Relaxed structures from a DFT study of interstitial W in B4C (Cm)

They can include metastable forms and reference structures, such as a clean host or a free molecule. Learned potentials proposed many of the starting structures, and made any amorphous part.

A periodic cell (B96C24W, charge +1, net moment 1 μB), relaxed in DD-RSH-CAM:
121
Lattice="-4.8622 0 8.8409 -8.7521 -5.594 -0.0004 8.7521 -5.594 0.0004" pbc="T T T"
B -4.369 -8.384 0.008
B 0.012 -5.602 0.01
B 5.282 -6.935 0.449
B 0.874 -9.748 0.517
B 0.879 -7.035 0.528
B -3.504 -6.949 0.532
B -3.523 -4.228 0.477
B 0.883 -4.156 0.531
B 5.26 -4.223 0.523
B 0.886 -1.42 0.534
B -1.995 -9.287 1.343
B -1.992 -7.489 1.345
B 3.809 -7.413 1.288
B 2.377 -6.474 1.329
B -6.377 -4.694 1.328
B 2.387 -4.685 1.346
B -4.965 -3.684 1.348
B -1.987 -3.689 1.282
B -1.985 -1.868 1.281
B -0.572 -10.275 1.415
B -4.943 -7.473 1.441
B -6.365 -6.488 1.353
B -0.563 -6.499 1.439
B -0.564 -4.682 1.423
B 3.811 -3.696 1.433
B -0.564 -0.893 1.413
B 5.335 -6.916 2.185
B -3.413 -4.234 2.177
B 0.94 -9.764 2.264
B -3.421 -6.959 2.279
B 0.956 -7.017 2.273
B 0.948 -4.165 2.275
B 5.319 -4.208 2.272
B 0.941 -1.415 2.271
B -2.498 -2.748 2.673
B -4.571 -2.594 2.711
B -2.558 -8.386 2.791
B -6.943 -5.593 2.797
B 1.827 -5.584 2.791
B -4.354 -8.375 2.909
B -8.735 -5.593 2.889
B 0.036 -5.599 2.905
C 1.036 -8.389 3.083
C -3.311 -5.586 3.094
C 5.436 -5.597 3.078
C 1.083 -2.788 3.102
B -0.304 -8.418 3.546
B -0.267 -2.845 3.538
B 4.091 -5.57 3.574
B -4.658 -5.357 3.699
C -1.623 -8.416 4.088
C -6.043 -5.619 4.091
C 2.751 -5.544 4.089
C -1.603 -2.804 4.074
C -5.257 -2.533 4.117
B -6.803 -8.383 4.426
C -5.073 -8.379 4.397
B 1.896 -8.381 4.408
B -2.379 -5.667 4.428
C -9.453 -5.606 4.38
C -0.671 -5.62 4.406
W -3.612 -3.657 4.388
B -2.443 -0.019 4.402
B -1.563 -9.778 4.932
B -5.937 -6.952 4.941
B 2.76 -6.907 4.923
B 2.824 -4.207 4.945
B -1.534 -1.425 4.935
B -1.527 -7.081 4.956
B -5.9 -4.28 4.964
B -1.455 -4.213 4.991
B -8.796 -4.714 5.743
B -3.005 -10.294 5.842
B -4.42 -9.291 5.761
B -4.422 -7.499 5.761
B 1.381 -7.481 5.847
B -8.792 -6.508 5.763
B -0.027 -6.519 5.777
B 0.01 -4.721 5.787
B -7.364 -3.715 5.837
B -4.422 -1.96 5.758
B -3.005 -0.924 5.85
B -7.369 -7.49 5.863
B -2.957 -6.574 5.876
B 1.399 -3.703 5.866
B -2.91 -4.819 6.047
B -4.441 -3.876 6.168
B -1.447 -7.055 6.698
B -5.856 -6.978 6.697
B -10.233 -4.195 6.67
B -1.4 -4.203 6.746
B 2.912 -4.221 6.691
B -5.817 -1.38 6.669
B -1.483 -1.442 6.685
B -5.948 -4.237 6.8
B -4.974 -8.392 7.214
B -9.367 -5.609 7.198
B -0.549 -5.621 7.223
B -6.772 -8.399 7.336
B -11.16 -5.605 7.32
B -6.808 -2.786 7.33
B -5.056 -2.807 7.321
B -2.343 -5.645 7.397
C -1.342 -8.423 7.481
C 3.068 -5.606 7.49
C -1.352 -2.812 7.525
C -5.747 -5.64 7.566
B -2.686 -8.412 7.978
B -7.091 -5.635 8.019
B 1.727 -5.57 7.965
B -2.695 -2.783 8.025
C -4.023 -8.386 8.498
C -8.439 -5.596 8.493
C 0.394 -5.569 8.484
C -4.038 -2.783 8.535
C -7.503 -8.387 8.82
B -0.473 -8.384 8.774
B -13.599 -5.591 8.826
C -11.879 -5.593 8.813
C -3.121 -5.596 8.834
C -7.518 -2.776 8.777

A periodic cell (B96C24W), relaxed in DD-RSH-CAM:
121
Lattice="-4.8622 0 8.8409 -8.7521 -5.594 -0.0004 8.7521 -5.594 0.0004" pbc="T T T"
B -4.372 -8.384 0.006
B 0.011 -5.6 0.009
B 5.288 -6.935 0.448
B 0.875 -9.748 0.514
B 0.88 -7.033 0.527
B -3.503 -6.949 0.53
B -3.517 -4.226 0.484
B 0.88 -4.154 0.532
B 5.261 -4.224 0.52
B 0.887 -1.419 0.535
B -1.996 -9.286 1.343
B -1.995 -7.487 1.344
B 3.809 -7.417 1.289
B 2.377 -6.475 1.331
B -6.374 -4.688 1.323
B 2.384 -4.685 1.346
B -4.968 -3.676 1.343
B -1.997 -3.684 1.288
B -1.985 -1.874 1.289
B -0.571 -10.274 1.415
B -4.942 -7.472 1.439
B -6.363 -6.483 1.352
B -0.563 -6.498 1.438
B -0.569 -4.679 1.424
B 3.811 -3.696 1.432
B -0.564 -0.894 1.415
B 5.327 -6.913 2.173
B -3.431 -4.238 2.188
B 0.942 -9.762 2.262
B -3.425 -6.954 2.28
B 0.954 -7.015 2.274
B 0.945 -4.163 2.276
B 5.319 -4.206 2.271
B 0.946 -1.412 2.271
B -2.52 -2.736 2.689
B -4.558 -2.602 2.703
B -2.559 -8.384 2.788
B -6.934 -5.589 2.799
B 1.824 -5.583 2.791
B -4.354 -8.374 2.907
B -8.731 -5.591 2.887
B 0.03 -5.597 2.908
C 1.037 -8.387 3.083
C -3.312 -5.594 3.09
C 5.433 -5.593 3.074
C 1.082 -2.784 3.102
B -0.299 -8.414 3.556
B 4.087 -5.586 3.568
B -0.266 -2.839 3.554
B -4.643 -5.333 3.747
C -1.623 -8.415 4.086
C -6.043 -5.618 4.096
C 2.749 -5.541 4.087
C -1.6 -2.797 4.072
C -5.238 -2.526 4.119
B -6.802 -8.381 4.426
C -5.072 -8.379 4.399
B 1.908 -8.383 4.407
B -2.401 -5.671 4.431
C -9.453 -5.606 4.378
C -0.679 -5.619 4.409
W -3.613 -3.677 4.391
B -2.445 -0.02 4.399
B -1.563 -9.779 4.929
B -5.936 -6.947 4.943
B 2.768 -6.907 4.92
B 2.822 -4.206 4.944
B -1.536 -1.427 4.933
B -1.524 -7.075 4.955
B -5.899 -4.276 4.966
B -1.476 -4.199 4.997
B -8.793 -4.713 5.741
B -3.005 -10.297 5.84
B -4.422 -9.294 5.76
B -4.419 -7.504 5.764
B 1.384 -7.48 5.843
B -8.793 -6.508 5.762
B -0.023 -6.522 5.78
B 0.001 -4.723 5.783
B -7.361 -3.711 5.836
B -4.425 -1.967 5.755
B -3.008 -0.929 5.847
B -7.367 -7.49 5.863
B -2.95 -6.588 5.887
B 1.395 -3.704 5.863
B -2.925 -4.833 6.056
B -4.423 -3.865 6.175
B -1.443 -7.064 6.692
B -5.855 -6.979 6.698
B -10.232 -4.198 6.667
B -1.4 -4.216 6.749
B 2.909 -4.223 6.689
B -5.814 -1.379 6.664
B -1.483 -1.444 6.683
B -5.942 -4.237 6.792
B -4.975 -8.395 7.213
B -9.367 -5.611 7.197
B -0.542 -5.621 7.218
B -6.773 -8.4 7.334
B -11.161 -5.608 7.317
B -6.804 -2.787 7.331
B -5.055 -2.802 7.317
B -2.344 -5.647 7.392
C -1.331 -8.428 7.477
C 3.068 -5.605 7.489
C -1.354 -2.815 7.524
C -5.75 -5.641 7.567
B -2.676 -8.407 7.971
B -7.092 -5.62 8.023
B 1.724 -5.591 7.953
B -2.7 -2.794 8.013
C -4.016 -8.386 8.495
C -8.441 -5.594 8.493
C 0.397 -5.569 8.482
C -4.038 -2.78 8.538
C -7.505 -8.388 8.818
B -0.469 -8.391 8.772
B -13.602 -5.591 8.826
C -11.88 -5.592 8.811
C -3.121 -5.596 8.834
C -7.519 -2.773 8.774

A periodic cell (B96C24W, charge -1, net moment 1 μB), relaxed in DD-RSH-CAM:
121
Lattice="-4.8622 0 8.8409 -8.7521 -5.594 -0.0004 8.7521 -5.594 0.0004" pbc="T T T"
B -4.381 -8.388 0.016
B 0.013 -5.609 0.016
B 5.311 -6.928 0.411
B 0.888 -9.744 0.528
B 0.89 -7.035 0.535
B -3.513 -6.949 0.536
B -3.509 -4.222 0.463
B 0.881 -4.158 0.538
B 5.248 -4.23 0.536
B 0.898 -1.414 0.54
B -1.953 -1.875 1.241
B 3.832 -7.411 1.261
B 2.391 -6.467 1.334
B -6.36 -4.686 1.344
B -4.949 -3.664 1.333
B -1.982 -3.686 1.271
B -0.568 -10.267 1.424
B -2.016 -9.299 1.364
B -4.947 -7.478 1.447
B -2.007 -7.492 1.357
B -6.359 -6.483 1.363
B -0.561 -6.512 1.446
B -0.565 -4.69 1.422
B 2.384 -4.684 1.357
B 3.804 -3.7 1.445
B -0.548 -0.89 1.407
B 5.405 -6.88 2.115
B -3.401 -4.243 2.155
B 0.954 -9.759 2.279
B -3.451 -6.955 2.294
B 0.965 -7.016 2.283
B 0.943 -4.168 2.28
B 5.28 -4.243 2.313
B 0.947 -1.414 2.276
B -4.426 -2.565 2.648
B -2.516 -2.721 2.657
B -2.565 -8.395 2.796
B -6.941 -5.6 2.822
B 1.831 -5.577 2.814
B -4.364 -8.39 2.923
B -8.736 -5.59 2.889
B 0.029 -5.6 2.904
C 1.11 -8.387 3.109
C -3.363 -5.569 3.091
C 5.349 -5.631 3.087
C 1.074 -2.789 3.107
B -0.23 -8.406 3.598
B -0.273 -2.812 3.569
B 4.006 -6.117 3.667
B -4.735 -5.3 3.74
C -1.592 -8.408 4.069
C -6.084 -5.696 4.138
C 2.716 -5.499 4.122
C -1.613 -2.768 4.058
C -5.009 -2.108 4.084
W -3.655 -3.676 4.346
C -5.08 -8.394 4.414
B -2.429 -5.659 4.413
C -9.465 -5.602 4.373
C -0.695 -5.606 4.395
B 6.267 -5.62 4.387
B -6.665 -2.775 4.372
B 1.932 -2.803 4.444
B -1.569 -9.78 4.914
B -1.545 -7.063 4.941
B 2.821 -4.2 4.936
B -1.545 -1.411 4.934
B -5.952 -6.998 4.957
B 2.684 -6.816 4.969
B -5.874 -4.357 4.997
B -1.524 -4.174 4.965
B -8.786 -4.707 5.716
B -3.006 -10.29 5.841
B -4.43 -9.3 5.767
B -4.432 -7.515 5.774
B -8.792 -6.506 5.76
B -0.036 -6.521 5.764
B -0.023 -4.72 5.769
B -7.331 -3.714 5.803
B -4.38 -1.965 5.764
B -7.378 -7.506 5.88
B 1.37 -7.513 5.85
B -2.974 -6.576 5.877
B 1.384 -3.713 5.872
B -2.995 -0.912 5.882
B -2.973 -4.807 6.047
B -4.465 -3.859 6.151
B -1.471 -9.782 6.653
B -1.462 -7.05 6.68
B -5.865 -6.996 6.711
B -1.423 -4.203 6.727
B 2.902 -4.229 6.695
B -5.825 -1.381 6.677
B -1.475 -1.432 6.687
B -5.96 -4.267 6.79
B -4.984 -8.404 7.225
B -9.354 -5.599 7.189
B -0.562 -5.613 7.202
B -6.785 -8.41 7.35
B -11.144 -5.591 7.322
B -6.791 -2.797 7.32
B -5.047 -2.817 7.318
B -2.362 -5.636 7.379
C -1.332 -8.417 7.461
C 3.075 -5.608 7.505
C -1.361 -2.809 7.525
C -5.746 -5.663 7.58
B 1.722 -5.578 7.937
B -2.676 -8.402 7.957
B -7.089 -5.607 8.009
B -2.711 -2.796 8.006
C -4.009 -8.387 8.5
C -8.438 -5.598 8.489
C 0.389 -5.554 8.457
C -4.042 -2.778 8.55
C -7.507 -2.774 8.748
C -7.516 -8.391 8.834
B -0.465 -8.385 8.753
B -13.587 -5.584 8.832
C -11.863 -5.585 8.821
C -3.122 -5.592 8.835

A periodic cell (B96C24W, charge -2), relaxed in DD-RSH-CAM:
121
Lattice="-4.8622 0 8.8409 -8.7521 -5.594 -0.0004 8.7521 -5.594 0.0004" pbc="T T T"
B -4.376 -2.798 0.004
B 0.843 -9.72 0.504
B 0.847 -7.06 0.505
B 5.251 -6.959 0.521
B -3.459 -6.936 0.532
B 5.286 -4.251 0.537
B -3.5 -4.229 0.52
B 0.807 -4.189 0.493
B 0.809 -1.405 0.497
B -1.964 -9.263 1.317
B -1.962 -7.517 1.313
B -2.003 -3.698 1.323
B -2.002 -1.9 1.321
B -0.59 -10.243 1.417
B 2.324 -6.617 1.378
B -0.589 -6.535 1.419
B -6.374 -6.25 1.357
B 2.376 -4.934 1.354
B -0.599 -4.709 1.416
B -6.432 -4.57 1.376
W 2.455 -2.791 1.383
B -0.6 -0.881 1.418
B 3.812 -7.495 1.451
B -4.942 -3.687 1.453
B -4.838 -6.946 1.71
B 3.911 -4.242 1.721
B 0.878 -9.717 2.28
B 0.881 -7.062 2.279
B -7.854 -6.953 2.294
B 5.34 -6.957 2.279
B -3.262 -6.866 2.279
B 5.492 -4.318 2.281
B -3.413 -4.225 2.276
B 0.9 -4.233 2.293
B -2.567 -8.39 2.772
B 1.742 -5.682 2.845
B -7.009 -5.503 2.843
B -2.551 -2.796 2.784
B -4.436 -8.393 2.87
B -8.77 -5.551 2.911
B -0.02 -5.636 2.911
B -4.33 -2.795 2.911
C 1.054 -8.389 3.138
B -4.673 -5.813 3.082
C -3.2 -5.555 3.118
C 5.55 -5.627 3.122
B 4.074 -5.372 3.089
C 1.073 -2.798 3.129
B -0.297 -8.389 3.582
B -0.272 -2.799 3.577
C -5.911 -5.588 3.994
C 2.835 -5.601 3.999
C -1.64 -8.392 4.079
C -1.606 -2.796 4.081
B -6.793 -8.392 4.44
C -5.065 -8.389 4.406
C -9.462 -5.569 4.4
B -2.435 -5.575 4.44
C -0.71 -5.617 4.399
B -6.761 -2.798 4.412
C -5.041 -2.796 4.388
B -2.435 -0.021 4.441
B -1.564 -9.748 4.944
B -1.562 -7.034 4.942
B -5.921 -6.926 4.9
B 2.882 -6.928 4.902
B -5.866 -4.26 4.898
B 2.831 -4.262 4.901
B -1.54 -4.17 4.944
B -1.543 -1.426 4.944
B -8.793 -6.466 5.744
B -0.037 -4.726 5.741
B -4.435 -9.295 5.758
B -7.376 -7.467 5.827
B -4.433 -7.491 5.753
B 1.419 -7.481 5.827
B -0.036 -6.519 5.754
B -8.789 -4.674 5.75
B -7.333 -3.707 5.827
B -4.393 -3.7 5.759
B 1.376 -3.716 5.832
B -4.393 -1.901 5.754
B -3.002 -10.279 5.852
B -3.002 -6.501 5.853
B -2.983 -4.685 5.861
B -2.986 -0.905 5.862
B -1.48 -9.76 6.69
B -5.874 -6.962 6.669
B -1.479 -7.022 6.688
B 2.925 -6.967 6.673
B -5.828 -4.221 6.673
B -1.451 -4.172 6.666
B 2.879 -4.224 6.67
B -1.454 -1.421 6.664
B -5.019 -8.39 7.192
B -9.353 -5.583 7.2
B -0.599 -5.605 7.199
B -4.932 -2.797 7.207
B -6.825 -8.39 7.308
B -11.156 -5.582 7.321
B -2.404 -5.603 7.322
B -6.751 -2.798 7.306
C -1.25 -2.795 7.363
C -1.362 -8.391 7.527
C -5.734 -5.599 7.501
C 3.017 -5.59 7.502
B -2.722 -8.389 7.962
B -7.071 -5.596 8.009
B 1.681 -5.596 8.009
B -2.443 -2.789 8.226
C -4.067 -8.389 8.466
C -8.413 -5.572 8.491
C 0.34 -5.612 8.493
C -3.975 -2.796 8.498
B -4.888 -11.157 8.832
C -7.597 -8.39 8.811
C -3.165 -5.669 8.799
B -4.888 -5.625 8.831
C -11.917 -5.514 8.8
C -7.505 -2.795 8.799
B -0.556 -2.797 8.76

A periodic cell (B96C24W, charge -3, net moment 1 μB), relaxed in DD-RSH-CAM:
121
Lattice="-4.8622 0 8.8409 -8.7521 -5.594 -0.0004 8.7521 -5.594 0.0004" pbc="T T T"
B -4.368 -8.393 0.012
B 4.108 -8.471 0.107
B 0.846 -9.771 0.547
B -3.499 -6.975 0.529
B 0.88 -7.023 0.525
B 5.152 -6.952 0.457
B 0.865 -4.161 0.525
B 5.246 -4.227 0.515
B 0.877 -1.427 0.546
B -3.657 -4.346 0.627
B -1.994 -9.302 1.348
B -1.982 -7.503 1.348
B 2.376 -4.688 1.348
B -0.585 -10.294 1.442
B -6.373 -6.501 1.379
B -0.564 -6.51 1.431
B 2.368 -6.476 1.356
B -6.421 -4.724 1.402
B -0.594 -4.714 1.433
B -2.066 -3.813 1.366
B 3.815 -3.702 1.445
B -1.926 -1.939 1.377
B -4.934 -7.494 1.456
B 3.769 -7.495 1.456
B -5.04 -3.771 1.533
B -0.555 -0.908 1.507
B 0.933 -7.013 2.245
B 5.305 -7.002 2.244
B 0.922 -9.751 2.295
B -3.414 -7 2.291
B -3.473 -4.285 2.3
B 0.928 -4.17 2.272
B 5.337 -4.23 2.272
B 0.952 -1.421 2.298
B -2.571 -2.842 2.749
B -2.478 -8.408 2.81
B -6.949 -5.596 2.825
B 1.803 -5.586 2.784
B -4.325 -8.412 2.924
B -8.739 -5.59 2.921
B 0.021 -5.612 2.901
B -4.372 -2.827 2.905
C 1.105 -8.336 3.002
C -3.304 -5.655 3.139
C 5.429 -5.622 3.076
C 1.071 -2.798 3.115
B 4.084 -5.607 3.532
B -0.297 -2.823 3.522
B -4.648 -5.572 3.596
B 0.017 -8.651 3.981
C -1.517 -8.451 4.097
C -5.993 -5.587 4.101
C 2.755 -5.574 4.066
C -1.63 -2.836 4.053
B 2.024 -8.353 4.259
B -6.805 -8.391 4.433
C -5.072 -8.397 4.407
C -9.516 -5.662 4.367
B -2.408 -5.638 4.423
C -0.691 -5.604 4.396
C -5.02 -2.803 4.372
B -2.473 -0.045 4.392
B -1.697 -9.777 4.926
B -1.515 -7.079 4.943
B 2.835 -6.952 4.902
B -1.568 -4.18 4.932
B -1.561 -1.474 4.906
B -5.925 -6.952 4.962
B -6.004 -4.214 4.963
B 2.809 -4.232 4.958
B -7.707 -3.619 5.331
B -8.911 -4.755 5.627
B -8.822 -6.539 5.746
B -4.445 -3.73 5.735
B -4.353 -1.906 5.671
B -3.071 -10.352 5.83
B -4.458 -9.314 5.779
B -4.421 -7.509 5.771
B 1.408 -7.494 5.837
B -2.986 -6.526 5.847
B -0.018 -6.465 5.774
B -3.012 -4.723 5.831
B -0.053 -4.685 5.76
B -2.989 -0.953 5.802
B -7.367 -7.481 5.862
B 1.374 -3.697 5.866
B -1.566 -9.827 6.646
B 3.115 -6.866 6.603
B -5.843 -6.952 6.719
B -1.484 -7.003 6.685
B -1.494 -4.185 6.683
B 2.869 -4.222 6.728
B -1.502 -1.463 6.666
B -5.815 -4.184 6.807
B -4.765 -2.752 7.135
B -4.976 -8.397 7.221
B -9.393 -5.659 7.203
B -0.591 -5.579 7.226
B -6.782 -8.386 7.34
B -11.191 -5.638 7.318
B -2.407 -5.602 7.322
C -1.432 -8.422 7.429
B -6.375 -2.516 7.433
C -5.686 -5.604 7.531
C 2.994 -5.572 7.508
W -8.083 -3.519 7.468
C -1.328 -2.815 7.504
B -7.075 -5.259 7.955
B -2.645 -2.796 8.029
B -2.668 -8.436 8.109
B 1.678 -6.051 8.134
C -4.043 -8.403 8.529
C -8.457 -5.665 8.5
C 0.294 -5.54 8.531
C -3.97 -2.783 8.539
C -7.064 -1.949 8.662
C -7.499 -8.391 8.832
C -11.896 -5.614 8.838
B -4.859 -5.608 8.838
C -3.126 -5.587 8.822
B 3.864 -5.604 8.838

A periodic cell (B96C24W, charge -4), relaxed in DD-RSH-CAM:
121
Lattice="-4.8622 0 8.8409 -8.7521 -5.594 -0.0004 8.7521 -5.594 0.0004" pbc="T T T"
C -7.033 -5.616 0
B 8.731 -5.602 0.004
B 4.377 -2.817 0.018
B 4.083 -8.477 0.093
B 5.153 -6.984 0.433
B -3.507 -7.002 0.539
B 0.871 -7.02 0.526
B 0.862 -4.163 0.526
B 5.24 -4.247 0.517
B 0.88 -1.43 0.55
B 0.846 -9.769 0.557
B -3.628 -4.352 0.594
B 2.372 -4.695 1.346
B -1.999 -9.315 1.353
B -1.988 -7.517 1.353
B -6.371 -6.507 1.385
B -0.572 -6.511 1.433
B 2.364 -6.479 1.356
B -6.418 -4.73 1.402
B -0.593 -4.712 1.442
B -2.061 -3.82 1.375
B 3.809 -3.716 1.447
B -1.913 -1.96 1.374
B -0.582 -10.3 1.451
B -4.938 -7.51 1.461
B 3.767 -7.501 1.454
B -5.033 -3.785 1.521
B -0.553 -0.914 1.514
B 0.929 -7.011 2.246
B -3.443 -1.422 2.233
B 0.926 -9.748 2.302
B -3.42 -7.014 2.294
B -3.468 -4.294 2.283
B 0.931 -4.171 2.272
B 5.329 -4.245 2.274
B 0.956 -1.42 2.302
B -2.569 -2.854 2.746
B -2.488 -8.421 2.813
B -6.944 -5.595 2.831
B 1.803 -5.586 2.786
B -4.33 -8.42 2.927
B -8.734 -5.594 2.927
B 0.023 -5.609 2.9
B -4.375 -2.841 2.895
C 1.1 -8.33 3.009
C -3.309 -5.663 3.134
C 5.43 -5.637 3.075
C 1.072 -2.799 3.118
B 4.088 -5.627 3.54
B -0.301 -2.814 3.514
B -4.648 -5.546 3.604
B 0.007 -8.644 3.995
C -1.529 -8.455 4.093
C -5.992 -5.581 4.113
C 2.758 -5.569 4.067
C -1.629 -2.834 4.053
B 2.045 -8.342 4.256
B -6.805 -8.389 4.44
C -5.074 -8.394 4.413
C -9.511 -5.666 4.373
B -2.41 -5.636 4.418
C -0.691 -5.603 4.391
C -5.013 -2.83 4.363
B -2.47 -0.047 4.394
B -1.701 -9.779 4.926
B -1.518 -7.08 4.938
B 2.819 -6.945 4.913
B -1.563 -4.181 4.927
B -1.563 -1.477 4.915
B -5.93 -6.946 4.97
B -6.018 -4.207 4.981
B 2.813 -4.229 4.962
B -7.749 -3.606 5.303
B -8.896 -4.769 5.631
B -4.422 -3.71 5.722
B -4.334 -1.902 5.675
B -3.066 -10.348 5.832
B -4.454 -9.306 5.784
B -4.425 -7.497 5.779
B 1.426 -7.478 5.844
B -8.828 -6.547 5.752
B -2.988 -6.516 5.843
B -0.016 -6.467 5.771
B -3.005 -4.713 5.825
B -0.05 -4.689 5.758
B -2.984 -0.95 5.809
B -7.371 -7.482 5.867
B 1.377 -3.696 5.871
B -1.568 -9.824 6.638
B 3.152 -6.851 6.598
B -1.489 -6.997 6.676
B -5.854 -6.933 6.731
B -1.489 -4.184 6.679
B 2.876 -4.213 6.733
B -1.503 -1.455 6.674
B -5.791 -4.154 6.79
B -4.751 -2.757 7.128
B -4.972 -8.384 7.229
B -9.373 -5.646 7.216
B -0.589 -5.58 7.222
B -6.781 -8.382 7.345
B -11.182 -5.631 7.323
B -2.408 -5.599 7.316
C -1.449 -8.415 7.4
W -8.109 -3.424 7.407
B -6.371 -2.497 7.405
C -5.73 -5.57 7.541
C 3.006 -5.56 7.512
C -1.327 -2.817 7.504
B -7.142 -5.21 7.939
B -2.654 -2.794 8.004
B 1.696 -6.059 8.14
B -2.638 -8.437 8.16
C -4.033 -8.403 8.535
C -8.458 -5.708 8.523
C 0.301 -5.557 8.521
C -3.966 -2.786 8.543
C -7.043 -1.951 8.655
C -7.504 -8.407 8.836
B -4.883 -5.602 8.84
C -3.138 -5.587 8.816

A periodic cell (B96C24W, charge +4, net moment 2 μB), relaxed in DD-RSH-CAM:
121
Lattice="-4.8622 0 8.8409 -8.7521 -5.594 -0.0004 8.7521 -5.594 0.0004" pbc="T T T"
B 0.865 -9.737 0.514
B 0.868 -7.051 0.51
B -3.52 -6.962 0.509
B 5.146 -6.915 0.498
B -3.598 -4.267 0.494
B 0.916 -4.2 0.501
B 5.236 -4.225 0.509
B 0.907 -1.404 0.513
B -2.166 -1.851 1.247
B -2.013 -9.286 1.329
B -2.013 -7.498 1.324
B -6.331 -6.455 1.312
B 2.358 -6.526 1.33
B -6.393 -4.669 1.329
B 2.421 -4.738 1.311
B -2.164 -3.733 1.25
B -0.581 -10.242 1.429
B -4.948 -7.482 1.426
B 3.755 -7.493 1.432
B -0.58 -6.539 1.429
B -0.565 -4.796 1.399
B -4.998 -3.693 1.433
B 3.805 -3.706 1.43
B -0.597 -0.786 1.393
W -0.526 -2.786 2.217
B 0.942 -9.743 2.271
B -7.632 -6.979 2.313
B -3.436 -6.97 2.257
B 0.941 -7.049 2.268
B 5.244 -6.949 2.275
B -3.505 -4.238 2.271
B 1.089 -4.233 2.298
B 5.317 -4.217 2.258
B -2.555 -8.389 2.779
B 1.844 -5.648 2.805
B -6.905 -5.547 2.807
B -2.624 -2.797 2.833
B -4.338 -8.389 2.904
B -8.732 -5.574 2.935
B 0.025 -5.634 2.929
B -4.409 -2.796 2.924
C 1.072 -8.396 3.099
C -3.305 -5.599 3.074
C 5.447 -5.587 3.08
C 1.21 -2.817 3.182
B -0.274 -8.396 3.59
B -4.64 -5.595 3.576
B 4.111 -5.587 3.578
C -1.622 -8.391 4.071
C -5.977 -5.576 4.093
C 2.771 -5.606 4.091
C -1.506 -2.794 4.117
B -6.67 -8.388 4.439
C -5.009 -8.387 4.415
B 1.935 -8.391 4.42
C -9.476 -5.582 4.392
B -2.458 -5.603 4.401
C -0.727 -5.614 4.383
B 6.296 -5.589 4.406
B 0.11 -2.874 4.444
C -5.096 -2.796 4.413
B -1.577 -9.747 4.932
B -1.576 -7.037 4.928
B 2.841 -4.263 4.949
B -1.609 -4.174 4.938
B -1.595 -1.416 4.941
B 2.811 -6.961 4.953
B -5.908 -6.92 4.95
B -5.943 -4.225 4.953
B -8.848 -6.488 5.724
B -0.057 -6.499 5.743
B -8.812 -4.688 5.749
B -0.107 -4.694 5.7
B -3.013 -10.281 5.848
B -4.428 -9.3 5.769
B -7.386 -7.483 5.82
B -4.425 -7.487 5.771
B 1.361 -7.477 5.839
B -3.011 -6.499 5.849
B -3.034 -4.688 5.85
B -7.396 -3.703 5.844
B -4.447 -3.698 5.78
B 1.371 -3.681 5.82
B -4.443 -1.9 5.778
B -3.03 -0.905 5.851
B -1.494 -9.763 6.679
B -5.869 -6.955 6.701
B -1.485 -7.012 6.673
B 2.87 -6.967 6.698
B -5.885 -4.216 6.698
B -1.52 -4.166 6.687
B 2.88 -4.231 6.7
B -1.517 -1.423 6.688
B -5.022 -8.391 7.218
B -9.375 -5.602 7.197
B -0.617 -5.576 7.191
B -5.016 -2.796 7.229
B -6.814 -8.388 7.327
B -11.165 -5.59 7.312
B -2.41 -5.597 7.308
B -6.825 -2.793 7.304
C -1.392 -8.384 7.489
C -5.748 -5.588 7.52
C 3.006 -5.594 7.519
C -1.384 -2.796 7.506
B -2.743 -8.393 7.949
B -7.101 -5.596 7.978
B 1.654 -5.592 7.983
B -2.727 -2.791 8.002
C -4.072 -8.394 8.491
C -8.446 -5.609 8.483
C 0.307 -5.576 8.482
C -4.075 -2.799 8.539
C -7.62 -2.796 8.744
B -4.854 -11.164 8.812
C -7.533 -8.39 8.802
B -0.548 -8.39 8.808
C -11.877 -5.577 8.801
B -4.85 -5.622 8.811
C -3.119 -5.618 8.797
B -0.51 -2.798 8.829
